Relaxed structures from a DFT study of a Si dangling bond (backed by two Si and one O) near the interface of SiO2 on Si0.75Ge0.25(001) strained to Si

They can include metastable forms and reference structures, such as a clean host or a free molecule. Learned potentials proposed many of the starting structures, and made any amorphous part.

A reaction's end (FGe20H7O69Si113), relaxed in r2SCAN:
210
Lattice="10.8886 0 0 0 10.8886 0 0.5327 0.1803 30.2467" pbc="T T T"
O 2.854 8.218 0.141
O 8.358 2.739 0.266
Si 4.415 4.168 0.635
Si 1.685 7.136 0.588
Si 3.98 9.332 0.636
Si 1.258 1.238 0.658
Si 7.287 1.588 0.772
Si 7.449 7.382 0.797
Si 9.119 9.115 0.781
Si 9.467 3.807 0.86
Si 2.832 0.051 1.94
Si 2.825 5.447 1.855
Si 5.688 2.788 2.034
Si 8.332 5.535 1.993
Si 0.106 8.22 1.958
Si 5.585 8.21 1.979
Si 8.295 10.87 2.126
Si 0.076 2.601 2.16
Si 4.217 1.418 3.306
Si 1.516 4.076 3.309
Si 4.212 6.786 3.285
Si 1.484 9.568 3.334
Si 7.004 4.154 3.402
Si 9.719 6.823 3.382
Si 6.857 9.566 3.431
Si 9.636 1.295 3.526
Si 2.891 2.772 4.707
Si 2.875 8.188 4.662
Si 8.313 8.201 4.72
Ge 5.504 0.041 4.79
Si 8.322 2.765 4.784
Ge 0.153 5.415 4.757
Ge 5.545 5.45 4.755
Ge 0.142 10.83 4.842
Ge 1.544 6.841 6.133
Ge 6.958 6.849 6.149
Si 4.159 9.514 6.146
Ge 1.535 1.407 6.151
Ge 6.938 1.419 6.177
Si 4.201 4.083 6.164
Si 9.672 4.07 6.182
Si 9.626 9.489 6.197
Si 8.314 5.439 7.527
Si 2.878 5.454 7.545
Si 5.553 8.204 7.529
Si 11.014 8.159 7.537
Si 2.852 10.884 7.54
Si 8.301 10.895 7.548
Si 0.137 2.733 7.558
Si 5.559 2.764 7.557
Si 4.196 1.387 8.879
Si 9.648 1.378 8.919
Si 1.523 4.076 8.898
Si 6.96 4.091 8.906
Si 4.215 6.839 8.913
Si 9.661 6.798 8.889
Si 1.487 9.521 8.894
Si 6.926 9.542 8.898
Si 8.303 8.168 10.226
Si 2.891 2.745 10.276
Si 8.309 2.752 10.298
Ge 5.581 5.446 10.296
Ge 11.012 5.408 10.278
Si 2.859 8.206 10.281
Ge 5.533 10.914 10.276
Ge 11.002 10.865 10.301
Ge 1.542 1.376 11.686
Ge 6.9 1.42 11.708
Si 4.227 4.074 11.7
Si 9.665 4.067 11.713
Ge 1.522 6.796 11.68
Ge 6.985 6.836 11.705
Si 9.604 9.477 11.652
Si 4.175 9.571 11.691
Si 10.943 8.105 13.014
Si 5.564 8.238 13.007
Si 8.231 10.826 12.993
Si 11.048 2.721 13.058
Si 2.918 5.435 13.078
Si 8.343 5.435 13.105
Si 2.866 10.908 13.142
Si 5.544 2.787 13.167
Si 9.614 1.289 14.258
Si 1.426 9.432 14.321
Si 1.563 4.059 14.421
Si 4.275 6.888 14.383
Si 6.889 9.529 14.437
Si 6.985 4.136 14.511
Si 9.655 6.801 14.51
Si 4.192 1.424 14.566
Si 10.903 10.751 15.593
Si 8.384 2.653 15.709
Si 2.81 8.161 15.71
Ge 11.097 5.411 15.832
Si 8.28 8.22 15.817
Ge 5.776 5.738 15.852
Ge 5.589 10.923 15.908
Si 3.033 2.974 15.958
O 1.081 0.895 16.294
Si 10.085 3.614 16.997
Si 4.213 4.604 17.097
Si 1.819 6.579 17.137
Si 3.964 9.621 17.094
Si 9.427 9.758 17.11
Si 7.307 1.164 17.158
Si 0.819 1.998 17.452
O 2.326 2.619 17.458
Ge 6.944 7.177 17.509
O 3.033 5.609 17.662
O 8.376 10.908 17.66
H 3.036 10.545 17.806
O 5.021 3.986 18.369
H 9.648 3.981 18.357
O 10 8.974 18.436
O 6.808 2.016 18.458
O 1.109 7.221 18.455
Si 5.34 8.565 18.607
O 0.332 1.18 18.764
Si 6.323 3.409 19.124
O 7.55 4.479 19.173
O 9.595 6.424 19.206
Si 10.637 7.679 19.189
Si 8.014 6.033 19.396
O 5.951 9.843 19.462
O 4.727 7.539 19.742
Si 10.929 1.22 20.35
O 5.848 3.1 20.622
O 9.337 1.16 20.701
O 11.043 8.141 20.685
O 0.668 2.597 20.882
O 4.659 0.773 21.023
O 7.751 6.342 20.985
Si 5.653 10.393 20.962
O 0.716 10.775 20.993
O 3.259 2.942 21.24
Si 4.543 7.663 21.351
Si 4.72 2.328 21.473
O 1.614 4.96 21.564
Si 10.948 9.441 21.646
O 7.05 10.879 21.586
O 3.014 7.287 21.715
Si 8.604 0.261 21.847
Si 1.783 3.345 21.768
O 4.947 9.178 21.781
O 9.371 9.726 21.908
O 5.484 6.628 22.151
Si 6.986 6.101 22.4
Si 2.306 6.071 22.514
O 6.981 4.54 22.854
O 5.205 2.516 23.01
O 0.804 9.155 23.045
O 8.741 1.022 23.258
O 1.504 2.864 23.285
O 3.448 5.269 23.338
O 1.259 6.64 23.593
O 7.608 6.959 23.625
Si 6.196 3.503 23.833
H 1.965 3.285 24.017
Si 0.614 8.004 24.166
O 9.944 7.741 24.388
Si 8.105 1.237 24.72
O 7.2 2.58 24.699
O 5.323 4.38 24.881
Si 3.918 5.165 24.869
Si 8.537 7.219 24.922
O 7.219 10.815 25.123
O 4.067 6.62 25.539
O 2.739 4.269 25.552
O 1.283 8.42 25.554
O 9.346 1.474 25.733
O 8.727 5.822 25.741
O 7.936 8.368 25.903
H 2.55 10.529 25.943
O 5.425 8.895 25.959
Si 6.89 9.587 26.141
O 0.79 2.7 26.436
Si 4.528 7.718 26.645
Si 2.01 9.368 26.655
Si 2.059 3.604 26.849
Si 10.165 2.249 26.883
O 9.368 3.628 27.225
Si 8.994 5.214 27.219
O 3.214 8.433 27.265
O 3.206 2.638 27.511
O 5.338 4.224 27.643
O 6.965 10.238 27.627
O 0.882 9.815 27.737
O 5.404 6.897 27.754
H 2.991 1.099 27.904
O 1.689 4.774 27.881
O 10.238 6.039 27.885
O 5.46 1.523 28.021
O 10.344 1.185 28.096
O 7.638 5.431 28.071
F 3.039 0.261 28.349
Si 4.648 2.894 28.256
Si 6.051 5.527 28.333
Si 6.229 0.268 28.736
Si 0.611 5.565 28.795
Si 10.949 10.725 28.794
O 9.809 9.764 29.441
O 1.41 6.78 29.496
H 7.706 7.352 29.603
O 5.253 10.194 29.592
O 7.321 0.969 29.688
O 4.384 3.21 29.819
H 2.291 2.364 29.9
O 10.921 4.521 29.871
O 5.779 5.423 29.935
O 0.891 0.299 30.106

A reaction's end (FGe20H7O69Si113), relaxed in r2SCAN:
210
Lattice="10.8886 0 0 0 10.8886 0 0.5327 0.1803 30.2467" pbc="T T T"
O 2.862 8.259 0.138
O 8.325 2.82 0.261
Si 1.709 7.147 0.538
Si 4.494 4.115 0.59
Si 3.983 9.375 0.618
Si 1.232 1.277 0.776
Si 7.285 1.626 0.761
Si 7.471 7.401 0.802
Si 9.181 9.111 0.784
Si 9.391 3.916 0.915
Si 2.842 5.414 1.77
Si 5.592 8.241 1.948
Si 2.835 0.052 1.974
Si 0.133 8.19 1.969
Si 5.709 2.794 2.078
Si 8.262 5.571 2.093
Si 8.313 10.888 2.087
Si 10.887 2.654 2.19
Si 4.197 6.789 3.232
Si 4.217 1.432 3.326
Si 1.516 4.098 3.285
Si 1.477 9.564 3.349
Si 9.719 6.837 3.413
Si 6.868 9.59 3.406
Si 9.594 1.314 3.544
Si 6.965 4.17 3.476
Si 2.875 2.79 4.704
Si 2.874 8.18 4.652
Si 8.308 8.228 4.723
Ge 5.51 0.046 4.79
Si 8.299 2.776 4.825
Ge 0.16 5.42 4.763
Ge 5.494 5.482 4.771
Ge 0.125 10.846 4.837
Ge 1.524 1.417 6.146
Ge 1.541 6.85 6.138
Ge 6.945 6.866 6.144
Si 4.16 9.512 6.137
Ge 6.918 1.423 6.201
Si 4.17 4.1 6.176
Si 9.675 4.078 6.192
Si 9.614 9.51 6.205
Si 8.303 5.45 7.521
Si 5.545 8.211 7.533
Si 11.004 8.17 7.535
Si 2.845 10.887 7.526
Si 11.02 2.736 7.567
Si 5.536 2.777 7.562
Si 2.858 5.464 7.562
Si 8.289 10.904 7.564
Si 4.178 1.392 8.878
Si 9.638 1.385 8.927
Si 1.507 4.081 8.909
Si 6.948 4.1 8.903
Si 4.206 6.845 8.917
Si 9.648 6.808 8.886
Si 1.479 9.529 8.889
Si 6.913 9.547 8.906
Si 8.29 8.172 10.228
Si 2.875 2.747 10.281
Si 8.296 2.76 10.298
Ge 5.571 5.45 10.298
Ge 10.993 5.414 10.279
Si 2.848 8.213 10.279
Ge 5.518 10.921 10.277
Ge 10.992 10.868 10.302
Ge 1.527 1.378 11.69
Ge 6.889 1.424 11.707
Si 4.217 4.074 11.7
Si 9.649 4.073 11.714
Ge 1.51 6.801 11.675
Ge 6.973 6.838 11.707
Si 9.591 9.48 11.652
Si 4.161 9.576 11.69
Si 10.929 8.106 13.011
Si 5.55 8.242 13.004
Si 8.217 10.829 12.994
Si 11.028 2.722 13.057
Si 2.905 5.437 13.069
Si 8.328 5.435 13.107
Si 2.851 10.909 13.142
Si 5.533 2.785 13.167
Si 9.597 1.291 14.264
Si 1.408 9.433 14.318
Si 1.548 4.061 14.41
Si 4.26 6.889 14.374
Si 6.874 9.53 14.437
Si 6.971 4.133 14.512
Si 9.643 6.801 14.507
Si 4.181 1.42 14.565
Si 10.89 10.751 15.595
Si 8.364 2.65 15.718
Si 2.789 8.156 15.699
Ge 11.081 5.407 15.826
Ge 5.764 5.741 15.841
Si 8.268 8.22 15.812
Si 3.023 2.978 15.939
Ge 5.569 10.914 15.915
O 1.074 0.891 16.292
Si 10.074 3.61 16.995
Si 4.2 4.606 17.078
Si 1.803 6.573 17.127
Si 3.943 9.6 17.094
Si 9.414 9.754 17.11
Si 7.287 1.156 17.166
Si 0.817 2.002 17.445
O 2.321 2.627 17.442
Ge 6.938 7.165 17.5
O 3.021 5.608 17.652
O 8.363 10.903 17.662
H 3.019 10.519 17.815
O 5.009 3.975 18.342
H 9.652 3.978 18.359
O 1.094 7.213 18.445
O 9.984 8.964 18.434
O 6.784 1.998 18.471
Si 5.324 8.534 18.598
O 0.348 1.195 18.766
Si 6.301 3.403 19.115
O 7.537 4.463 19.152
O 9.58 6.412 19.201
Si 10.622 7.667 19.182
Si 8 6.015 19.39
O 5.92 9.831 19.431
O 4.751 7.503 19.751
Si 10.918 1.213 20.346
O 5.809 3.128 20.613
O 9.319 1.133 20.654
O 11.032 8.124 20.678
O 0.638 2.582 20.921
Si 5.62 10.391 20.926
O 4.642 0.782 20.978
O 7.732 6.305 20.979
O 0.7 10.761 20.979
O 3.227 2.933 21.271
Si 4.549 7.654 21.358
Si 4.698 2.327 21.465
O 7.027 10.852 21.539
O 1.578 4.947 21.622
Si 10.931 9.428 21.631
O 3.027 7.241 21.71
Si 8.578 0.24 21.799
Si 1.752 3.329 21.812
O 4.9 9.191 21.754
O 9.352 9.709 21.888
O 5.508 6.673 22.202
Si 6.999 6.099 22.418
Si 2.32 6.05 22.543
O 6.949 4.545 22.89
O 5.214 2.479 22.992
O 0.793 9.154 23.026
O 8.698 1.02 23.196
O 1.477 2.837 23.325
O 3.451 5.222 23.356
O 1.329 6.668 23.648
O 7.701 6.958 23.601
Si 6.177 3.471 23.841
H 1.891 3.283 24.07
Si 0.673 8.038 24.187
O 10.026 7.726 24.482
Si 8.132 1.234 24.683
O 7.192 2.551 24.694
O 5.277 4.29 24.906
Si 3.913 5.142 24.894
Si 8.594 7.187 24.932
O 7.312 10.796 25.166
O 4.162 6.617 25.492
O 1.391 8.557 25.519
O 9.431 1.528 25.589
O 2.695 4.37 25.646
O 8.732 5.76 25.709
O 7.994 8.325 25.926
O 5.503 8.886 25.947
H 2.833 10.563 26.067
Si 6.97 9.561 26.166
O 0.852 2.666 26.456
Si 4.637 7.68 26.618
Si 2.19 9.384 26.656
Si 10.218 2.204 26.813
Si 2.095 3.589 26.932
O 9.417 3.575 27.212
Si 9.05 5.164 27.184
O 3.324 8.374 27.264
O 3.271 2.661 27.523
O 5.437 4.184 27.609
O 5.517 6.855 27.713
O 7.027 10.167 27.677
O 10.308 6.026 27.772
O 1.156 9.865 27.805
O 10.29 0.997 27.913
O 5.504 1.446 27.861
O 1.651 4.668 28.046
O 7.731 5.391 28.088
Si 4.732 2.832 28.183
Si 6.136 5.477 28.312
Si 6.245 0.266 28.699
Si 11.057 10.72 28.749
Si 0.61 5.642 28.809
H 10.764 2.599 29.235
H 0.534 2.916 29.186
O 1.474 6.883 29.391
O 9.983 9.73 29.452
O 5.167 10.274 29.539
H 7.769 7.316 29.611
O 7.287 1.007 29.684
O 4.707 3.067 29.785
O 5.828 5.413 29.913
O 1.025 0.451 29.983
F 2.379 2.618 30.107
O 10.779 4.929 30.055

A reaction's end (FGe20H7O69Si113), relaxed in r2SCAN:
210
Lattice="10.8886 0 0 0 10.8886 0 0.5327 0.1803 30.2467" pbc="T T T"
O 2.867 8.224 0.15
O 8.382 2.756 0.225
Si 4.421 4.168 0.618
Si 1.685 7.145 0.553
Si 7.298 1.607 0.723
Si 3.997 9.315 0.66
Si 1.322 1.069 0.842
Si 9.466 3.853 0.83
Si 7.494 7.347 0.797
Si 9.16 9.092 0.763
Si 2.827 5.449 1.828
Si 5.691 2.776 2.016
Si 8.317 5.501 2.047
Si 0.114 8.183 1.972
Si 5.628 8.193 1.957
Si 0.112 2.624 2.109
Si 2.867 10.797 2.103
Si 8.31 10.872 2.071
Si 4.239 1.407 3.328
Si 1.536 4.078 3.302
Si 4.217 6.784 3.266
Si 6.976 4.132 3.426
Si 9.721 6.8 3.399
Si 1.466 9.474 3.425
Si 6.884 9.569 3.405
Si 9.651 1.306 3.475
Si 2.897 2.766 4.708
Si 2.888 8.13 4.709
Si 8.32 8.199 4.716
Si 8.329 2.747 4.773
Ge 0.165 5.397 4.765
Ge 5.527 5.445 4.76
Ge 0.125 10.834 4.838
Ge 5.53 10.912 4.794
Ge 1.536 1.396 6.146
Ge 6.958 6.843 6.141
Si 4.174 9.499 6.15
Ge 6.958 1.401 6.181
Si 4.199 4.075 6.174
Si 9.675 4.052 6.178
Ge 1.551 6.799 6.167
Si 9.623 9.486 6.201
Si 8.317 5.429 7.518
Si 5.56 8.191 7.535
Si 11.019 8.152 7.536
Si 2.858 10.874 7.533
Si 0.139 2.719 7.559
Si 5.57 2.752 7.551
Si 2.881 5.425 7.575
Si 8.305 10.881 7.564
Si 4.199 1.379 8.874
Si 9.652 1.367 8.925
Si 1.518 4.054 8.914
Si 6.964 4.084 8.902
Si 4.22 6.827 8.919
Si 9.661 6.791 8.884
Si 1.492 9.513 8.891
Si 6.926 9.53 8.907
Si 8.305 8.157 10.229
Si 2.894 2.729 10.282
Si 8.312 2.746 10.297
Ge 5.587 5.436 10.299
Ge 11.009 5.401 10.278
Si 2.862 8.199 10.281
Ge 5.532 10.907 10.277
Ge 11.008 10.855 10.303
Ge 1.543 1.365 11.691
Ge 6.899 1.416 11.706
Si 4.228 4.066 11.7
Si 9.663 4.063 11.714
Ge 1.521 6.79 11.678
Ge 6.986 6.828 11.708
Si 9.605 9.47 11.652
Si 4.173 9.566 11.691
Si 10.943 8.1 13.013
Si 5.563 8.235 13.005
Si 8.231 10.822 12.99
Si 11.046 2.716 13.056
Si 2.918 5.43 13.073
Si 8.342 5.428 13.108
Si 2.866 10.899 13.146
Si 5.545 2.781 13.168
Si 9.61 1.288 14.257
Si 1.422 9.427 14.322
Si 1.56 4.057 14.416
Si 4.271 6.886 14.378
Si 6.886 9.528 14.434
Si 6.981 4.133 14.513
Si 9.654 6.799 14.508
Si 4.191 1.42 14.566
Si 10.901 10.751 15.592
Si 8.38 2.65 15.711
Si 2.805 8.156 15.707
Ge 11.096 5.41 15.828
Ge 5.773 5.742 15.848
Si 8.278 8.22 15.811
Ge 5.585 10.919 15.91
Si 3.03 2.973 15.951
O 1.079 0.893 16.293
Si 10.083 3.615 16.992
Si 4.21 4.605 17.087
Si 1.816 6.576 17.137
Si 3.957 9.616 17.091
Si 9.424 9.758 17.104
Si 7.303 1.162 17.161
Si 0.817 2.002 17.448
O 2.324 2.621 17.451
Ge 6.941 7.183 17.504
O 3.03 5.606 17.66
O 8.373 10.905 17.659
H 3.028 10.541 17.798
O 5.023 3.979 18.349
H 9.654 3.984 18.353
O 9.999 8.971 18.426
O 6.807 2.012 18.463
O 1.106 7.216 18.455
Si 5.339 8.572 18.605
O 11.21 1.194 18.76
Si 6.325 3.414 19.113
O 7.553 4.481 19.148
O 9.59 6.426 19.204
Si 10.633 7.679 19.185
Si 8.008 6.035 19.387
O 5.933 9.869 19.443
O 4.751 7.545 19.751
Si 10.913 1.246 20.347
O 5.845 3.134 20.614
O 9.319 1.19 20.694
O 11.034 8.152 20.679
O 0.656 2.625 20.87
Si 5.622 10.436 20.935
O 4.631 0.818 20.982
O 7.729 6.339 20.971
O 0.689 10.795 20.987
O 3.242 3.003 21.205
Si 4.695 2.37 21.448
Si 4.544 7.698 21.357
O 1.571 4.993 21.604
Si 10.916 9.458 21.628
O 7.019 10.92 21.56
O 3.016 7.298 21.701
Si 8.576 0.279 21.825
Si 1.766 3.374 21.766
O 4.905 9.231 21.759
O 9.333 9.736 21.864
O 5.502 6.71 22.193
Si 6.992 6.136 22.408
Si 2.311 6.099 22.526
O 6.949 4.58 22.873
O 5.172 2.545 22.986
O 0.756 9.185 23.035
O 8.716 1.012 23.248
O 1.511 2.846 23.268
O 3.461 5.278 23.318
O 1.32 6.706 23.64
O 7.686 6.998 23.593
Si 6.162 3.519 23.826
H 1.929 3.271 24.025
Si 0.647 8.065 24.192
O 10.006 7.738 24.503
Si 8.082 1.247 24.708
O 7.162 2.577 24.67
O 5.288 4.365 24.893
Si 3.885 5.152 24.863
Si 8.56 7.223 24.937
O 7.215 10.82 25.143
O 2.685 4.276 25.518
O 4.046 6.606 25.537
O 1.359 8.595 25.524
O 9.318 1.526 25.701
O 8.671 5.796 25.717
O 7.949 8.373 25.915
O 5.441 8.86 25.912
Si 6.885 9.58 26.142
H 2.794 10.609 26.067
O 0.752 2.723 26.372
Si 4.558 7.689 26.626
Si 2.143 9.436 26.66
Si 1.994 3.648 26.844
Si 10.158 2.248 26.869
Si 8.99 5.22 27.2
O 9.389 3.64 27.262
O 3.274 8.429 27.28
O 3.142 2.731 27.534
O 5.371 4.196 27.633
O 6.893 10.21 27.644
O 5.436 6.874 27.731
O 1.615 4.907 27.784
O 10.205 6.135 27.797
O 1.105 9.937 27.797
O 10.273 1.085 28.011
O 5.355 1.493 27.984
O 7.654 5.421 28.085
Si 4.591 2.897 28.216
Si 6.067 5.501 28.322
Si 6.165 0.288 28.72
Si 0.573 5.701 28.734
Si 11.001 10.743 28.785
F 0.966 2.788 29.031
H 1.822 2.552 29.398
O 1.435 6.895 29.415
O 9.912 9.714 29.421
O 7.272 1.008 29.648
H 7.756 7.298 29.607
O 5.138 10.283 29.603
O 4.382 3.229 29.795
O 10.792 4.862 29.932
O 5.788 5.424 29.927
O 0.945 0.312 30.105
H 2.742 2.016 30.174

A reaction's end (FGe20H7O69Si113), relaxed in r2SCAN:
210
Lattice="10.8886 0 0 0 10.8886 0 0.5327 0.1803 30.2467" pbc="T T T"
O 2.824 8.209 0.126
O 8.322 2.715 0.241
Si 4.438 4.133 0.577
Si 1.672 7.115 0.581
Si 3.95 9.319 0.608
Si 1.186 1.207 0.726
Si 9.125 9.087 0.747
Si 7.257 1.563 0.765
Si 9.418 3.8 0.832
Si 7.44 7.372 0.773
H 3.013 2.405 1.537
H 2.573 3.021 1.546
Si 2.837 5.45 1.829
Si 5.581 8.216 1.946
Si 5.673 2.762 2.04
Si 8.3 5.522 1.985
Si 0.087 8.191 1.954
Si 2.822 10.895 1.957
Si 8.298 10.85 2.096
Si 10.911 2.634 2.182
Si 4.22 1.378 3.327
Si 1.487 4.114 3.319
Si 4.203 6.795 3.264
Si 1.454 9.54 3.339
Si 6.978 4.143 3.4
Si 9.693 6.807 3.378
Si 6.854 9.56 3.412
Si 9.605 1.285 3.524
Si 2.869 2.766 4.69
Ge 5.523 5.452 4.745
Si 2.861 8.177 4.66
Si 8.294 8.192 4.711
Si 8.298 2.758 4.785
Ge 0.127 5.427 4.777
Ge 0.123 10.826 4.838
Ge 5.509 10.905 4.803
Ge 1.519 1.404 6.144
Ge 1.53 6.844 6.141
Ge 6.94 6.842 6.144
Si 4.147 9.5 6.148
Ge 6.925 1.413 6.186
Si 4.179 4.079 6.151
Si 9.652 4.061 6.184
Si 9.606 9.484 6.19
Si 2.862 5.447 7.542
Si 8.296 5.434 7.525
Si 5.539 8.192 7.53
Si 10.997 8.163 7.538
Si 2.839 10.881 7.532
Si 11.01 2.727 7.556
Si 5.538 2.763 7.551
Si 8.289 10.888 7.55
Si 4.179 1.386 8.875
Si 9.634 1.372 8.919
Si 1.506 4.071 8.896
Si 6.941 4.088 8.902
Si 4.199 6.83 8.912
Si 9.645 6.795 8.884
Si 1.472 9.523 8.891
Si 6.91 9.536 8.896
Si 8.289 8.165 10.224
Si 2.875 2.743 10.274
Si 8.293 2.749 10.293
Ge 5.566 5.441 10.297
Ge 10.996 5.406 10.274
Si 2.845 8.204 10.275
Ge 5.519 10.913 10.271
Ge 10.99 10.865 10.302
Ge 1.527 1.375 11.687
Ge 6.886 1.418 11.705
Si 4.212 4.071 11.699
Si 9.649 4.066 11.707
Ge 1.508 6.795 11.674
Ge 6.97 6.834 11.702
Si 9.59 9.476 11.65
Si 4.159 9.57 11.685
Si 10.932 8.106 13.01
Si 5.55 8.24 13.002
Si 8.218 10.827 12.991
Si 11.031 2.722 13.055
Si 2.904 5.436 13.072
Si 8.329 5.433 13.101
Si 2.853 10.907 13.139
Si 5.531 2.784 13.165
Si 9.598 1.291 14.258
Si 1.413 9.432 14.32
Si 1.547 4.062 14.413
Si 4.261 6.89 14.377
Si 6.874 9.531 14.434
Si 6.97 4.136 14.509
Si 9.643 6.803 14.502
Si 4.179 1.422 14.565
Si 10.892 10.754 15.591
Si 8.367 2.654 15.711
Si 2.799 8.163 15.708
Ge 11.085 5.415 15.824
Ge 5.764 5.744 15.846
Si 8.27 8.223 15.806
Si 3.019 2.977 15.946
Ge 5.573 10.921 15.911
O 1.071 0.893 16.297
Si 10.073 3.619 16.988
Si 4.201 4.606 17.084
Si 1.808 6.579 17.131
Si 3.954 9.614 17.102
Si 9.415 9.759 17.103
Si 7.292 1.163 17.161
Si 0.807 2.007 17.446
O 2.314 2.627 17.448
Ge 6.941 7.179 17.5
O 3.022 5.609 17.656
O 8.364 10.908 17.657
H 3.025 10.537 17.811
O 5.011 3.977 18.349
H 9.652 3.986 18.352
O 1.101 7.221 18.449
O 9.989 8.972 18.426
O 6.792 2.007 18.467
Si 5.35 8.57 18.609
O 11.199 1.206 18.762
Si 6.313 3.413 19.112
O 7.546 4.475 19.134
O 9.587 6.424 19.201
Si 10.628 7.68 19.181
Si 8.007 6.026 19.383
O 5.957 9.861 19.449
O 4.775 7.539 19.759
Si 10.924 1.249 20.352
O 5.839 3.144 20.618
O 9.335 1.198 20.721
O 11.036 8.15 20.674
O 0.679 2.622 20.875
Si 5.648 10.429 20.941
O 4.653 0.809 20.978
O 7.738 6.308 20.973
O 0.704 10.792 20.976
O 3.257 2.983 21.262
Si 4.571 7.691 21.365
Si 4.717 2.354 21.466
O 1.59 4.995 21.605
Si 10.934 9.457 21.624
O 7.041 10.918 21.573
O 3.041 7.297 21.704
Si 8.596 0.279 21.848
Si 1.774 3.375 21.786
O 4.936 9.223 21.767
O 9.355 9.737 21.879
O 5.524 6.7 22.204
Si 7.01 6.111 22.414
Si 2.333 6.098 22.527
O 6.962 4.559 22.894
O 5.229 2.496 22.997
O 0.792 9.184 23.022
O 8.74 1 23.279
O 1.482 2.873 23.29
O 3.482 5.268 23.312
O 1.352 6.71 23.648
O 7.719 6.967 23.592
Si 6.19 3.487 23.848
H 1.892 3.316 24.041
Si 0.676 8.073 24.187
O 10.03 7.751 24.485
Si 8.111 1.225 24.743
O 7.207 2.569 24.707
O 5.281 4.32 24.897
Si 3.897 5.141 24.858
Si 8.598 7.208 24.928
O 7.231 10.802 25.162
O 2.661 4.312 25.514
O 4.083 6.596 25.525
O 1.371 8.615 25.523
O 8.747 5.792 25.719
O 9.355 1.452 25.752
O 7.966 8.344 25.906
O 5.454 8.856 25.94
H 2.818 10.604 26.126
Si 6.913 9.552 26.153
O 0.806 2.672 26.432
Si 4.574 7.671 26.633
Si 2.153 9.424 26.685
Si 2.085 3.574 26.838
Si 10.192 2.228 26.891
O 9.393 3.607 27.23
Si 9.037 5.195 27.199
O 3.273 8.39 27.284
O 3.284 2.656 27.392
O 5.457 4.167 27.603
O 5.458 6.848 27.726
O 6.967 10.155 27.664
O 10.294 6.029 27.825
O 1.099 9.919 27.819
O 5.466 1.452 27.925
O 1.713 4.722 27.905
O 10.363 1.162 28.114
O 7.707 5.436 28.082
Si 4.684 2.847 28.163
Si 6.113 5.479 28.307
Si 6.195 0.231 28.709
Si 0.627 5.534 28.776
Si 10.993 10.72 28.811
O 9.865 9.707 29.396
O 1.41 6.755 29.489
O 5.112 10.223 29.522
H 7.695 7.341 29.582
O 7.252 0.918 29.711
F 2.097 2.352 29.748
O 4.503 3.156 29.742
O 10.864 4.535 29.855
O 5.817 5.399 29.909
O 0.883 0.239 30.179
